Relaxed structures from a DFT study of interstitial O in a stack of amorphous Al2O3 between TaN(001) electrodes with 4.8 more O per nm²

They can include metastable forms and reference structures, such as a clean host or a free molecule. Learned potentials proposed many of the starting structures, and made any amorphous part.

A periodic cell (Al74N65O124Ta65), relaxed in r2SCAN:
328
Lattice="11.2093 0 0 0 11.2093 0 0.498 0.6534 28.3626" pbc="T T T"
Ta 2.709 0.395 0.011
N 1.315 6.986 0.008
Ta 5.238 9.988 0.026
N 9.196 1.905 0.097
N 2.291 2.744 0.073
N 6.535 3.644 0.052
N 10.838 4.527 0.07
N 3.937 5.333 0.074
Ta 7.7 8.351 0.053
Ta 0.995 9.192 0.058
N 7.403 10.56 0.121
Ta 9.656 10.921 0.125
Ta 3.114 9.574 1.933
N 0.257 2.214 2.048
N 4.4 3.058 2.042
Ta 8.352 6.324 2.021
N 2.666 0.618 2.136
N 7.075 1.638 2.111
N 8.594 4.124 2.055
Ta 1.254 7.169 2.111
N 3.488 7.441 2.119
Ta 5.753 7.955 2.059
Ta 0.404 11.234 2.109
Ta 4.953 0.922 2.196
N 1.772 4.995 2.156
N 6.16 5.865 2.249
Ta 10.016 8.74 2.178
Ta 9.288 2.03 2.269
Ta 2.299 2.857 2.281
Ta 6.405 3.743 2.263
Ta 10.798 4.359 2.293
Ta 4.02 5.255 2.265
N 10.457 6.566 2.343
Ta 7.237 10.626 2.272
N 9.435 10.969 2.263
N 7.861 8.477 2.389
N 0.963 9.241 2.381
N 5.185 9.985 2.373
N 3.098 9.627 3.967
Ta 2.838 0.57 4.166
N 0.195 0.234 4.286
Ta 6.994 1.391 4.296
Ta 11.257 2.334 4.254
Ta 4.279 3.313 4.296
Ta 8.735 4.106 4.272
N 8.323 6.161 4.29
Ta 9.315 11.115 4.341
N 6.538 3.602 4.412
Ta 1.89 4.753 4.359
N 3.933 5.592 4.41
N 1.416 7.09 4.418
N 5.641 7.979 4.402
N 9.978 8.937 4.355
N 4.81 1.148 4.472
N 9.099 2.036 4.532
N 10.887 4.57 4.516
N 7.241 10.352 4.546
N 2.191 2.571 4.604
Ta 6.154 5.815 4.591
Ta 7.869 8.233 4.61
Ta 0.936 9.299 4.636
Ta 10.425 6.742 4.656
Ta 3.477 7.735 4.717
Ta 5.077 10.099 4.708
O 1.905 10.784 5.629
N 7.029 1.691 6.478
N 4.372 3.157 6.519
N 1.987 4.954 6.525
N 9.424 10.803 6.521
N 11.294 2.329 6.567
Ta 6.463 3.771 6.581
N 8.724 4.062 6.632
Ta 4.117 5.349 6.591
Ta 8.181 6.227 6.608
Ta 10.024 8.707 6.58
Ta 9.117 1.802 6.742
Ta 10.999 4.519 6.696
Ta 1.204 6.94 6.689
Ta 5.665 7.868 6.674
Ta 7.317 10.7 6.716
Ta 0.236 11.348 6.685
Ta 4.964 1.001 6.804
N 3.428 7.503 6.819
N 7.8 8.441 6.84
Ta 3.116 9.735 6.788
Ta 2.228 2.828 6.851
N 6.155 5.849 6.945
N 10.273 6.563 6.915
N 0.915 9.102 6.961
N 5.259 9.979 6.956
N 2.944 0.781 7.215
Ta 6.908 1.491 8.779
Ta 4.379 3.225 8.79
N 6.545 3.657 8.805
Ta 1.683 4.814 8.783
N 4.001 5.334 8.793
N 9.932 8.805 8.811
Ta 9.552 11.093 8.757
N 9.11 1.974 8.906
Ta 11.298 2.344 8.949
N 10.751 4.474 8.859
N 8.192 6.225 8.882
N 1.33 6.997 8.853
N 3.064 9.621 8.905
N 7.38 10.524 8.87
N 0.469 11.326 8.879
N 2.227 2.749 9.044
Ta 8.676 4.023 8.964
Ta 3.591 7.504 8.979
N 5.687 7.83 8.986
Ta 2.421 0.675 9.115
N 4.787 0.981 9.089
Ta 10.403 6.693 9.13
Ta 7.745 8.381 9.1
Ta 0.84 9.062 9.147
Ta 5.268 10.045 9.117
Ta 6.113 5.636 9.383
O 6.653 1.406 10.814
O 11.292 2.294 10.843
O 8.761 4.002 10.83
O 3.433 7.294 10.8
O 4.246 3.058 10.895
O 1.765 4.877 10.919
O 8.006 8.716 10.921
O 9.693 11.153 10.893
O 2.893 0.724 11.008
O 10.518 6.431 10.984
O 0.861 9.238 10.957
O 5.081 10.134 11.028
Al 4.761 1.265 11.052
O 6.167 5.343 11.179
Al 2.866 3.748 11.792
Al 10.658 1.072 11.885
Al 0.66 5.873 11.934
Al 8.898 9.896 11.851
Al 7.726 1.611 12.178
Al 9.615 3.906 12.341
Al 3.284 6.811 12.452
Al 4.288 9.6 12.494
O 9.393 2.144 12.642
O 1.53 7.233 12.736
Al 0.948 9.145 12.736
Al 2.513 0.746 12.831
O 4.519 1.024 12.818
Al 6.719 4.753 12.796
O 10.18 9.208 12.838
O 2.63 9.98 12.841
O 7.917 11.118 12.805
O 6.669 2.877 12.927
O 3.455 5.086 12.898
O 0.598 0.304 13.019
O 2.131 2.622 12.953
O 11.203 4.521 12.967
O 4.532 7.886 13.018
O 7.027 6.993 13.227
O 8.466 4.871 13.251
Al 5.509 1.974 13.934
Al 6.069 8.289 13.93
Al 8.456 6.442 14.031
O 5.217 9.946 14.034
Al 0.778 3.553 14.311
O 5.744 4.89 14.28
O 10.048 7.083 14.467
O 7.877 9.092 14.538
Al 3.979 4.558 14.551
Al 9.97 8.972 14.595
Al 7.909 10.953 14.581
O 0.619 9.278 14.67
O 2.728 0.452 14.783
O 6.679 1.034 14.903
O 4.288 2.772 14.892
Al 0.399 11.465 14.894
O 9.721 11.021 14.975
O 0.783 1.994 15.091
O 2.271 4.121 15.203
Al 3.931 10.404 15.217
Al 2.64 2.17 15.513
O 10.65 4.208 15.559
Al 6.041 6.003 15.617
O 4.006 6.116 15.623
O 7.819 6.283 15.64
Al 10.794 5.965 15.671
O 5.833 7.873 15.694
O 1.267 6.521 15.795
O 3.163 8.877 15.804
Al 1.492 8.319 15.895
Al 7.675 8.728 16.326
O 9.593 8.987 16.472
Al 6.359 0.69 16.634
O 7.652 10.614 16.566
O 4.806 11.038 16.645
Al 2.547 5.339 16.664
Al 4.24 7.737 16.667
O 0.36 11.118 16.693
Al 9.738 3.424 16.944
Al 9.704 10.994 16.91
O 8.133 4.069 17.036
O 9.629 1.676 17.232
O 9.935 6.306 17.169
O 2.534 1.863 17.265
O 6.098 5.453 17.288
O 3.948 4.249 17.357
Al 8.094 5.899 17.48
O 0.839 8.379 17.537
O 6.348 2.03 17.625
O 7.588 7.681 17.715
Al 10.337 7.92 17.717
O 1.522 4.316 17.771
Al 1.537 0.49 17.905
Al 6.571 3.699 17.855
O 3.133 6.833 17.881
O 4.95 8.773 18.014
Al 4.288 10.425 18.288
Al 2.954 3.252 18.432
O 2.591 10.423 18.354
O 10.188 3.855 18.668
Al 4.665 5.334 18.685
O 9.577 10.902 18.76
Al 1.83 7.659 18.87
Al 6.338 8.069 18.89
Al 9.989 1.454 18.98
Al 0.47 4.713 19.058
O 0.545 1.293 19.231
O 8.066 5.452 19.261
O 0.565 6.431 19.322
O 9.854 8.222 19.31
O 5.826 4.121 19.408
O 5.588 6.677 19.568
O 7.242 9.328 19.639
O 3.299 4.651 19.703
O 5.085 11.164 19.664
O 3.073 2 19.869
Al 8.992 9.674 20.004
Al 9.006 4.219 20.17
O 9.198 2.295 20.353
O 1.546 8.411 20.438
O 0.926 3.789 20.518
Al 6.587 5.467 20.531
Al 1.435 2.085 20.553
Al 11.014 7.641 20.583
Al 6.437 10.517 20.736
Al 4.358 1.171 20.99
O 8.166 10.965 21.074
O 10.047 5.294 21.253
O 7.595 4.227 21.373
Al 3.642 4.36 21.38
O 9.981 9.02 21.466
Al 8.702 1.267 21.705
O 4.958 5.497 21.699
O 5.916 0.684 21.805
O 7.666 6.815 21.784
O 5.853 9.133 21.811
Al 0.584 4.906 21.964
O 3.521 11.059 21.97
O 4.207 2.792 22.058
O 0.546 6.815 22.051
O 1.369 1.429 22.159
Al 1.718 8.167 22.314
O 10.145 0.6 22.525
O 2.339 4.956 22.514
Al 9.069 6.084 22.571
O 3.501 8.137 22.563
O 1.058 9.844 22.648
Al 10.502 10.066 22.727
Al 6.859 7.999 22.787
Al 4.439 9.714 22.77
O 7.712 2.059 22.935
Al 4.346 6.601 22.913
O 11.14 3.561 22.976
Al 7.441 3.781 23.037
Al 2.091 11.212 22.994
Al 11.17 1.851 23.299
Al 6.49 0.785 23.481
O 8.763 4.728 23.701
Al 4.516 3.039 23.819
O 5.806 7.018 23.793
O 9.782 7.147 23.843
O 5.971 4.111 23.937
O 7.79 8.812 24.006
O 5.6 10.343 24.012
O 1.543 7.809 24.278
O 3.17 10.28 24.341
O 5.125 1.517 24.386
O 3.862 5.7 24.356
O 1.049 0.801 24.518
O 2.85 3.195 24.516
Al 2.277 4.932 24.498
O 10.31 9.766 24.463
O 9.961 2.298 24.619
Al 10.214 4.08 24.581
O 0.464 5.243 24.595
O 7.778 11.421 24.625
Al 11.301 6.932 24.759
Al 5.526 5.533 25.02
Al 9.209 8.4 25.075
Al 6.998 9.922 25.215
Al 2.469 8.891 25.304
Al 4.497 11.294 25.278
Al 8.838 1.304 25.487
Al 2.043 2.016 25.524
Al 11.288 10.753 25.536
O 10.521 7.57 26.216
O 3.727 8.139 26.234
O 3.291 1.057 26.27
O 4.938 4.14 26.272
O 9.537 4.525 26.253
O 2.263 5.429 26.321
O 6.527 6.27 26.271
O 1.324 9.816 26.314
O 0.832 2.884 26.392
O 8.171 9.134 26.379
O 5.759 10.643 26.378
O 10.06 11.607 26.433
O 7.711 2.188 26.465
Ta 9.271 4.643 28.034
N 3.606 10.236 28.033
Ta 4.85 3.886 28.055
Ta 2.29 5.514 28.107
Ta 6.653 6.419 28.093
Ta 3.961 8.21 28.118
N 8.67 6.783 28.185
N 6.056 8.467 28.202
N 1.082 0.831 28.276
N 5.338 1.682 28.348
Ta 7.396 2.134 28.288
Ta 0.598 3.047 28.26
Ta 10.712 7.403 28.35
N 10.444 9.506 28.351

A periodic cell (Al74N65O123Ta65), relaxed in r2SCAN:
327
Lattice="11.2093 0 0 0 11.2093 0 0.498 0.6534 28.3626" pbc="T T T"
N 0.661 0.129 0.074
Ta 2.832 0.454 0.129
N 9.199 1.887 0.141
N 2.339 2.718 0.116
N 6.625 3.628 0.077
N 10.855 4.456 0.071
N 3.908 5.312 0.087
N 8.251 6.113 0.051
Ta 7.654 8.349 0.1
N 9.905 8.799 0.077
Ta 0.935 9.105 0.112
Ta 5.284 10.03 0.081
N 7.478 10.55 0.087
Ta 9.709 10.945 0.211
Ta 1.294 7.194 2.038
N 0.272 2.276 2.095
N 4.506 3.057 2.078
N 1.725 5.006 2.101
N 5.976 5.722 2.068
N 10.346 6.498 2.106
Ta 5.808 7.822 2.103
Ta 3.124 9.684 2.12
Ta 0.389 0.16 2.212
Ta 4.886 0.887 2.162
N 7.075 1.551 2.153
N 8.739 4.042 2.183
Ta 8.124 6.218 2.214
N 3.513 7.456 2.228
Ta 7.233 10.544 2.231
Ta 9.306 1.881 2.325
Ta 2.361 2.863 2.293
Ta 6.552 3.704 2.305
Ta 10.929 4.348 2.311
Ta 3.846 5.211 2.296
Ta 10.097 8.71 2.274
N 2.649 0.63 2.362
N 7.926 8.412 2.382
N 1.012 9.338 2.39
N 5.185 9.89 2.4
N 9.425 10.861 2.378
Ta 11.185 2.282 4.314
Ta 4.294 3.304 4.297
Ta 10.553 6.757 4.298
N 1.469 6.965 4.276
N 3.013 9.618 4.348
N 4.784 1.091 4.389
Ta 6.882 1.315 4.359
Ta 8.528 4.171 4.412
Ta 1.865 4.802 4.356
Ta 6.229 5.747 4.367
N 8.432 6.289 4.378
N 5.622 7.855 4.364
N 0.583 0.112 4.47
N 8.949 2.039 4.465
N 2.169 2.571 4.483
N 6.451 3.497 4.533
N 10.807 4.508 4.516
N 4.028 5.473 4.49
N 9.87 8.872 4.459
N 7.45 10.414 4.451
Ta 9.589 11.098 4.492
Ta 2.799 0.493 4.598
Ta 3.468 7.569 4.568
Ta 7.743 8.281 4.632
Ta 0.862 9.098 4.585
Ta 5.223 10.048 4.552
N 7.02 1.444 6.517
N 4.409 2.976 6.491
N 1.774 5.077 6.535
Ta 8.136 6.21 6.548
Ta 1.24 7.203 6.538
Ta 9.211 1.788 6.598
N 0.144 2.354 6.587
Ta 2.288 2.95 6.613
N 8.665 4.035 6.621
N 6.046 5.793 6.645
N 10.324 6.586 6.62
Ta 5.665 8.024 6.634
Ta 10.108 8.743 6.628
Ta 3.189 9.671 6.592
Ta 7.137 10.468 6.642
N 9.353 10.803 6.596
Ta 0.332 0.197 6.675
Ta 4.869 0.855 6.678
Ta 3.97 5.169 6.694
N 3.496 7.436 6.716
N 2.598 0.62 6.757
Ta 6.463 3.573 6.784
Ta 10.885 4.471 6.795
N 1.016 9.369 6.813
N 7.865 8.387 6.852
N 5.114 10.019 7.349
Ta 6.878 1.598 8.741
Ta 4.377 3.266 8.745
Ta 9.645 11.028 8.724
N 9.113 1.912 8.768
N 2.221 2.721 8.753
Ta 1.654 4.865 8.769
N 3.965 5.402 8.817
N 8.182 6.186 8.824
N 1.3 7.101 8.776
N 10.005 8.775 8.775
N 7.438 10.595 8.791
N 0.491 0.216 8.872
N 4.737 1.03 8.923
Ta 11.312 2.491 8.9
Ta 8.583 3.985 8.929
Ta 3.397 7.537 8.926
N 3.052 9.622 8.859
Ta 2.539 0.456 8.963
N 6.47 3.705 9.012
N 10.719 4.463 9.024
Ta 10.485 6.506 8.978
N 5.661 7.793 8.954
Ta 7.831 8.361 9.068
Ta 0.888 9.245 9.126
Ta 5.547 9.862 9.25
Ta 6.09 5.68 9.375
O 6.604 1.385 10.774
O 11.295 2.341 10.803
O 4.161 3.018 10.823
O 8.653 3.897 10.821
O 3.395 7.359 10.754
O 2.76 0.725 10.867
O 1.762 4.913 10.882
O 10.543 6.486 10.893
O 8.045 8.743 10.89
O 0.842 9.267 10.927
O 9.699 11.175 10.855
Al 4.7 1.188 10.964
O 4.988 10.337 11.063
O 6.12 5.445 11.184
Al 10.657 1.12 11.84
Al 2.849 3.773 11.759
Al 8.909 9.929 11.834
Al 0.628 5.909 11.887
Al 7.712 1.651 12.108
Al 9.593 3.926 12.286
Al 3.277 6.848 12.406
Al 4.242 9.674 12.506
O 9.384 2.162 12.62
Al 6.698 4.735 12.745
O 1.519 7.258 12.703
Al 0.923 9.144 12.716
Al 2.45 0.783 12.761
O 4.404 1.061 12.753
O 10.182 9.243 12.831
O 2.575 10.024 12.803
O 7.915 11.156 12.769
O 2.088 2.662 12.915
O 6.623 2.881 12.88
O 11.175 4.56 12.933
O 3.451 5.117 12.855
O 0.575 0.363 12.997
O 4.514 7.948 12.971
O 8.44 4.914 13.185
O 7.037 7.103 13.218
Al 5.452 1.966 13.868
Al 6.04 8.345 13.925
Al 8.434 6.472 14.004
O 5.167 9.996 14.042
O 5.735 4.933 14.235
Al 0.762 3.587 14.276
Al 3.97 4.59 14.513
O 10.025 7.121 14.459
Al 9.957 9.011 14.591
O 7.874 9.166 14.552
Al 7.922 11.016 14.55
O 0.611 9.298 14.662
O 2.683 0.471 14.782
O 4.266 2.796 14.848
O 6.635 1.048 14.86
Al 0.415 11.503 14.88
O 9.725 11.067 14.968
O 0.772 2.039 15.082
O 2.262 4.154 15.178
Al 3.893 10.44 15.241
Al 2.62 2.202 15.5
O 10.636 4.242 15.548
Al 6.038 6.029 15.592
O 3.998 6.134 15.607
O 7.814 6.265 15.615
Al 10.775 5.999 15.659
O 5.819 7.9 15.678
O 1.254 6.546 15.791
O 3.149 8.898 15.809
Al 1.477 8.341 15.893
Al 7.678 8.812 16.334
O 9.592 9.036 16.478
Al 6.338 0.731 16.602
Al 2.545 5.353 16.648
O 7.654 10.684 16.573
Al 4.239 7.758 16.662
O 4.795 11.064 16.65
O 0.365 11.15 16.684
Al 9.74 3.456 16.947
Al 9.709 11.035 16.905
O 8.13 4.092 17.054
O 9.637 1.708 17.242
O 9.925 6.344 17.163
O 2.537 1.888 17.257
O 6.091 5.492 17.275
O 3.952 4.27 17.355
Al 8.087 5.928 17.467
O 0.838 8.396 17.544
O 6.306 2.074 17.587
O 7.585 7.719 17.689
Al 10.33 7.954 17.717
Al 6.55 3.733 17.835
O 1.528 4.332 17.769
Al 1.543 0.514 17.899
O 3.142 6.846 17.883
O 4.955 8.796 18.012
Al 4.297 10.448 18.3
Al 2.965 3.267 18.432
O 2.599 10.452 18.36
O 10.192 3.887 18.675
Al 4.656 5.367 18.684
O 9.585 10.921 18.763
Al 1.831 7.668 18.872
Al 6.344 8.086 18.884
Al 9.998 1.47 18.988
Al 0.485 4.723 19.064
O 0.556 1.311 19.233
O 8.071 5.494 19.266
O 0.575 6.438 19.337
O 9.869 8.238 19.321
O 5.83 4.153 19.399
O 5.59 6.702 19.575
O 3.304 4.662 19.712
O 7.253 9.33 19.656
O 5.102 11.174 19.682
O 3.087 2.011 19.878
Al 9.005 9.688 20.013
Al 9.012 4.247 20.168
O 9.216 2.311 20.367
O 1.559 8.412 20.45
O 0.932 3.795 20.526
Al 6.593 5.483 20.527
Al 1.447 2.09 20.561
Al 11.024 7.642 20.598
Al 6.451 10.518 20.758
Al 4.373 1.169 21.008
O 8.181 10.977 21.081
O 10.057 5.311 21.269
O 7.6 4.236 21.372
Al 3.659 4.357 21.387
O 9.989 9.02 21.485
Al 8.725 1.275 21.717
O 4.967 5.503 21.708
O 5.925 0.67 21.844
O 7.681 6.823 21.808
O 5.87 9.139 21.84
Al 0.594 4.901 21.978
O 3.533 11.055 21.985
O 4.232 2.788 22.068
O 0.566 6.82 22.078
O 1.381 1.428 22.168
Al 1.743 8.172 22.321
O 10.159 0.596 22.55
O 2.349 4.926 22.535
Al 9.077 6.087 22.591
O 3.522 8.135 22.583
O 1.071 9.839 22.666
Al 10.516 10.062 22.749
Al 6.873 8.003 22.812
Al 4.456 9.719 22.799
Al 4.367 6.597 22.937
O 7.728 2.054 22.952
O 11.134 3.552 22.981
Al 7.448 3.777 23.036
Al 2.105 11.211 23.008
Al 11.191 1.846 23.321
Al 6.516 0.775 23.518
O 8.768 4.723 23.711
Al 4.54 3.019 23.83
O 5.826 7.012 23.818
O 5.984 4.102 23.948
O 9.795 7.136 23.884
O 7.81 8.819 24.025
O 5.617 10.329 24.058
O 1.576 7.812 24.314
O 5.142 1.502 24.422
O 3.878 5.69 24.377
O 3.185 10.283 24.356
O 1.079 0.788 24.531
O 2.88 3.155 24.541
Al 2.301 4.894 24.511
O 10.333 9.758 24.493
Al 10.219 4.073 24.584
O 0.48 5.228 24.602
O 9.99 2.288 24.654
O 7.797 11.412 24.677
Al 11.336 6.922 24.757
Al 5.548 5.521 25.047
Al 9.221 8.401 25.091
Al 2.494 8.905 25.34
Al 7.007 9.907 25.258
Al 4.514 11.278 25.323
Al 8.877 1.285 25.539
Al 2.099 1.968 25.565
Al 11.317 10.754 25.562
O 3.309 0.994 26.349
O 4.999 4.148 26.312
O 9.555 4.534 26.269
O 2.283 5.327 26.325
O 6.554 6.284 26.295
O 10.582 7.555 26.251
O 3.793 8.237 26.285
O 0.863 2.801 26.431
O 8.173 9.079 26.409
O 1.346 9.824 26.354
O 5.759 10.621 26.437
O 7.747 2.199 26.481
O 10.111 11.592 26.491
Ta 4.94 3.877 28.098
Ta 9.313 4.61 28.05
Ta 2.267 5.449 28.115
Ta 6.653 6.422 28.12
N 1.815 7.579 28.181
Ta 3.898 8.155 28.178
N 5.376 1.701 28.303
Ta 7.41 2.076 28.302
Ta 0.595 2.939 28.28
Ta 10.92 7.452 28.298
N 6.015 8.489 28.308
N 3.597 10.204 28.309
